Relaxed structures from a DFT study of a free-standing 1.07 nm thick (001) film of TiSi2 (Fddd); with a the shortest axis and c the longest, 5 atomic layers, with 5.1 O atoms/nm² adsorbed in an ordered layer on the top face

They can include metastable forms, forms that only their symmetry keeps from distorting, and reference structures, such as a clean host or a free molecule. Many lattices were held, and may come from another functional.

A film (1 O, 10 Si and 5 Ti atoms), relaxed in PBEsol:
16
Lattice="4.7607 0 0 -2.3597 4.1347 0 0 0 23.5" pbc="T T F"
Si 1.224 0.603 7.491
Ti -1.169 2.072 7.458
Si 1.206 3.538 7.493
Si 3.6 0.687 9.61
Ti 1.202 2.071 9.58
Si -1.198 3.455 9.609
Ti 2.379 0.005 11.731
Si -0.019 1.408 11.747
Si 2.415 2.737 11.748
Ti 4.749 0.005 13.909
Si 2.397 1.395 13.866
Si -0.02 2.745 13.865
Si 1.321 0.77 15.948
Si 1.049 3.383 15.948
Ti 3.565 2.075 16.262
O 3.553 2.083 17.915

A film (1 O, 10 Si and 5 Ti atoms), relaxed in PBEsol:
16
Lattice="4.7607 0 0 -2.3597 4.1347 0 0 0 23.5" pbc="T T F"
Si 1.222 0.628 7.505
Ti -1.167 2.117 7.496
Si 1.199 3.604 7.51
Si 3.609 0.735 9.631
Ti 1.215 2.115 9.579
Si -1.176 3.502 9.631
Si -0.015 1.477 11.748
Ti 2.39 0.071 11.752
Si 2.421 2.794 11.75
Ti -0.01 0.063 13.858
Si 2.337 1.456 13.885
Si 0.019 2.806 13.894
Si 1.218 3.425 15.954
Si 1.251 0.659 16.121
Ti -1.177 2.066 16.067
O 0.021 1.17 17.222

A film (1 O, 10 Si and 5 Ti atoms), relaxed in PBEsol:
16
Lattice="4.7607 0 0 -2.3597 4.1347 0 0 0 23.5" pbc="T T F"
Si 1.229 0.627 7.514
Ti -1.166 2.117 7.507
Si 1.21 3.607 7.512
Si 3.603 0.734 9.637
Ti 1.212 2.119 9.585
Si -1.179 3.5 9.639
Ti 2.389 0.054 11.753
Si -0.007 1.462 11.758
Si 2.43 2.778 11.763
Ti 0.017 0.075 13.886
Si 2.376 1.437 13.885
Si 0.067 2.807 13.888
Ti -1.18 2.178 16.011
Si 1.145 0.761 16.092
Si 1.232 3.608 16.097
O -1.989 3.58 17.183

A film (1 O, 10 Si and 5 Ti atoms), relaxed in r2SCAN:
16
Lattice="4.7607 0 0 -2.3597 4.1347 0 0 0 23.5" pbc="T T F"
Ti -1.166 2.066 7.449
Si 1.228 0.554 7.452
Si 1.198 3.578 7.457
Ti 1.212 2.064 9.522
Si 3.614 0.677 9.588
Si -1.19 3.455 9.583
Ti 2.388 0.004 11.704
Si -0.025 1.425 11.713
Si 2.433 2.721 11.711
Si 2.326 1.389 13.846
Si 0.047 2.75 13.841
Ti 2.392 4.117 13.846
Ti 3.588 2.02 15.968
Si 1.169 0.578 16.074
Si 1.264 3.443 16.068
O 4.4 0.604 17.148

A film (1 O, 10 Si and 5 Ti atoms), relaxed in PBEsol:
16
Lattice="4.7607 0 0 -2.3597 4.1347 0 0 0 23.5" pbc="T T F"
Si 1.183 0.591 7.519
Ti 3.553 2.071 7.512
Si 1.161 3.551 7.519
Si 3.565 0.686 9.647
Ti 1.172 2.071 9.602
Si -1.22 3.457 9.647
Ti 2.352 0.004 11.775
Si -0.049 1.415 11.76
Si 2.394 2.727 11.76
Ti 4.733 0.004 13.87
Si 2.335 1.382 13.904
Si 0.009 2.76 13.904
Si 1.232 0.508 16.013
Ti 3.553 2.071 16.006
Si 1.113 3.634 16.013
O 1.172 2.071 16.859

A film (1 O, 10 Si and 5 Ti atoms), relaxed in r2SCAN:
16
Lattice="4.7607 0 0 -2.3597 4.1347 0 0 0 23.5" pbc="T T F"
Si 1.19 0.568 7.505
Ti 3.553 2.071 7.499
Si 1.154 3.575 7.505
Si 3.579 0.678 9.643
Ti 1.172 2.071 9.581
Si -1.234 3.464 9.643
Ti 2.352 0.004 11.773
Si -0.056 1.425 11.759
Si 2.401 2.717 11.759
Ti 4.733 0.004 13.874
Si 2.321 1.38 13.913
Si 0.023 2.762 13.913
Si 1.236 0.499 16.042
Ti 3.553 2.071 16.014
Si 1.109 3.644 16.042
O 1.172 2.071 16.846
